Relaxed structures: InP/In0.5Al0.5As0.625P0.375 on InP(001)

Each layer is strained to the substrate's lattice, and an alloy is one quasirandom cell.

A superlattice of the two layers (Al10As15In38P33), relaxed in r2SCAN:
96
Lattice="8.3226 0 0 0 8.3226 0 0 0 34.7289" pbc="T T T"
In 8.286 8.3 0.704
In 4.168 4.185 0.83
In 8.299 4.177 0.759
In 4.18 8.292 0.808
P 2.053 4.178 2.234
P 2.046 8.3 2.196
P 6.254 4.163 2.27
P 6.262 8.316 2.254
In 2.064 2.069 3.667
In 6.25 2.075 3.714
In 2.062 6.249 3.707
In 6.251 6.244 3.725
P 4.145 2.076 5.146
P 0.008 2.077 5.17
P 0.001 6.243 5.189
P 4.152 6.244 5.162
In 0.001 0.004 6.639
In 4.156 0.003 6.624
In 0.002 4.156 6.637
In 4.155 4.157 6.622
P 2.082 0.001 8.094
P 6.238 0.002 8.09
P 2.081 4.161 8.099
P 6.238 4.16 8.094
In 2.078 2.078 9.557
In 6.245 2.077 9.558
In 2.078 6.245 9.557
In 6.245 6.246 9.559
P 0.003 2.07 11.028
P 4.16 2.076 11.011
P 4.159 6.249 11.016
P 0.004 6.256 11.033
In 0.013 0.005 12.523
In 4.154 0.005 12.482
In 0.007 4.159 12.475
In 4.159 4.16 12.461
P 2.091 4.153 13.934
P 6.238 4.16 13.915
P 2.106 0.014 13.994
P 6.223 0.006 13.955
In 6.22 2.1 15.398
In 2.113 6.217 15.411
In 6.22 6.228 15.386
In 2.115 2.113 15.454
P 8.303 2.093 16.845
P 8.318 6.239 16.808
P 4.178 6.144 16.913
P 4.198 2.187 16.953
Al 4.231 4.185 18.278
In 8.265 4.182 18.291
In 4.183 8.31 18.297
In 8.305 8.312 18.262
As 2.191 4.163 19.642
P 6.136 4.259 19.729
As 2.067 0.005 19.806
As 6.259 8.229 19.869
In 6.236 2.163 21.213
Al 6.254 6.155 21.186
In 2.08 2.145 21.28
In 2.079 6.184 21.274
P 8.19 6.103 22.576
P 8.298 2.203 22.698
As 4.302 6.22 22.7
As 4.182 2.091 22.833
Al 8.239 4.186 23.997
In 8.269 8.284 23.966
Al 4.242 4.193 24.11
Al 4.208 8.281 24.071
As 2.052 4.275 25.281
P 6.273 4.164 25.406
As 2.157 8.214 25.407
As 6.162 0.001 25.534
In 2.079 2.131 26.796
Al 6.268 2.165 26.765
Al 2.056 6.194 26.79
Al 6.269 6.162 26.752
P 8.308 6.218 27.994
P 8.204 2.103 28.106
As 4.18 6.103 28.11
As 4.299 2.213 28.236
In 8.26 8.288 29.484
In 8.247 4.198 29.555
In 4.215 8.281 29.584
Al 4.246 4.204 29.675
As 2.042 0.002 31.008
As 2.148 4.166 30.953
P 6.181 4.285 31.086
As 6.276 8.205 31.17
In 2.035 2.101 32.538
In 6.268 2.143 32.511
In 2.033 6.227 32.543
Al 6.283 6.177 32.546
As 4.257 6.229 33.944
P 8.213 6.21 33.942
As 4.159 2.086 34.036
P 8.306 2.102 34.021
